Relaxed surfaces of AlGa2Pt2 (P-3m1)

Miller indices refer to the conventional cell with roughly a = 4.2 Å, c = 5.2 Å. A slab's termination, or an adsorbate's site, needn't be the most stable one. Unless it was free, the lattice is the bulk crystal's, which may come from another functional.

A (01-11) slab (3 Al, 6 Ga and 6 Pt atoms), relaxed in RPBE:
15
Lattice="4.3205 0 0 -2.1602 6.4625 0 0 0 22.2128" pbc="T T F"
Ga 2.16 3.754 7.381
Pt 0 5.172 7.708
Al 0 0.114 7.983
Pt 2.16 1.484 8.567
Ga 0 2.945 8.973
Ga 0 5.714 10.217
Pt 0 0.76 10.615
Al 2.16 2.166 11.106
Pt 0 3.572 11.598
Ga 2.16 5.081 11.996
Ga 0 1.388 13.24
Pt 2.16 2.849 13.646
Al 0 4.218 14.229
Pt 2.16 5.623 14.504
Ga 2.16 0.578 14.832

A (01-11) slab with H added as an adsorbate (6 Al, 12 Ga, 1 H and 12 Pt atoms), relaxed in RPBE with the first 18 atoms held:
31
Lattice="2.1602 6.4625 0 -8.6409 0 0 0 0 22.2128" pbc="T T F"
Ga -6.481 3.754 6.131
Ga -2.16 3.754 6.131
Pt -4.32 5.172 6.458
Pt 0 5.172 6.458
Al -4.32 0.114 6.733
Al 0 0.114 6.733
Pt -6.481 1.484 7.317
Pt -2.16 1.484 7.317
Ga -4.32 2.945 7.723
Ga 0 2.945 7.723
Ga -4.32 5.714 8.967
Ga 0 5.714 8.967
Pt -4.32 0.76 9.365
Pt 0 0.76 9.365
Al -6.481 2.166 9.856
Al -2.16 2.166 9.856
Pt -4.32 3.572 10.348
Pt 0 3.572 10.348
Ga -2.156 5.062 10.717
Ga -6.479 5.114 10.83
Ga -0.007 1.299 11.983
Ga -4.285 1.378 12.004
Pt -6.485 2.805 12.339
Pt -2.129 2.838 12.437
Al -4.318 4.212 12.955
Al 0.032 4.211 12.963
Pt -2.142 5.612 13.226
Pt -6.458 5.576 13.492
Ga -6.478 0.575 13.575
Ga -2.128 0.581 13.623
H -6.438 4.94 14.98

A (01-11) slab with H added as an adsorbate (6 Al, 12 Ga, 1 H and 12 Pt atoms), relaxed in RPBE with the first 18 atoms held:
31
Lattice="2.1602 6.4625 0 -8.6409 0 0 0 0 22.2128" pbc="T T F"
Ga -6.481 3.754 6.131
Ga -2.16 3.754 6.131
Pt -4.32 5.172 6.458
Pt 0 5.172 6.458
Al -4.32 0.114 6.733
Al 0 0.114 6.733
Pt -6.481 1.484 7.317
Pt -2.16 1.484 7.317
Ga -4.32 2.945 7.723
Ga 0 2.945 7.723
Ga -4.32 5.714 8.967
Ga 0 5.714 8.967
Pt -4.32 0.76 9.365
Pt 0 0.76 9.365
Al -6.481 2.166 9.856
Al -2.16 2.166 9.856
Pt -4.32 3.572 10.348
Pt 0 3.572 10.348
Ga -6.478 5.078 10.735
Ga -2.152 5.081 10.728
Ga -0.002 1.343 11.993
Ga -4.31 1.387 11.987
Pt -6.496 2.813 12.445
Pt -2.148 2.837 12.419
Al -4.259 4.261 12.881
Al -0.035 4.252 12.898
Pt -6.468 5.559 13.324
Pt -2.145 5.644 13.256
Ga -6.476 0.549 13.599
Ga -2.136 0.588 13.614
H -6.236 3.937 13.991

A (01-11) slab with H added as an adsorbate (6 Al, 12 Ga, 1 H and 12 Pt atoms), relaxed in RPBE with the first 18 atoms held:
31
Lattice="2.1602 6.4625 0 -8.6409 0 0 0 0 22.2128" pbc="T T F"
Ga -6.481 3.754 6.131
Ga -2.16 3.754 6.131
Pt -4.32 5.172 6.458
Pt 0 5.172 6.458
Al -4.32 0.114 6.733
Al 0 0.114 6.733
Pt -6.481 1.484 7.317
Pt -2.16 1.484 7.317
Ga -4.32 2.945 7.723
Ga 0 2.945 7.723
Ga -4.32 5.714 8.967
Ga 0 5.714 8.967
Pt -4.32 0.76 9.365
Pt 0 0.76 9.365
Al -6.481 2.166 9.856
Al -2.16 2.166 9.856
Pt -4.32 3.572 10.348
Pt 0 3.572 10.348
Ga -6.482 5.085 10.736
Ga -2.157 5.078 10.725
Ga -4.384 1.403 12.035
Ga 0.076 1.399 12.031
Pt -6.471 2.885 12.367
Pt -2.159 2.856 12.383
Al -4.31 4.295 12.943
Al 0.007 4.199 12.985
Pt -6.483 5.642 13.236
Pt -2.136 5.629 13.223
Ga -2.153 0.606 13.528
Ga -6.466 0.71 13.87
H -6.464 0.958 15.431
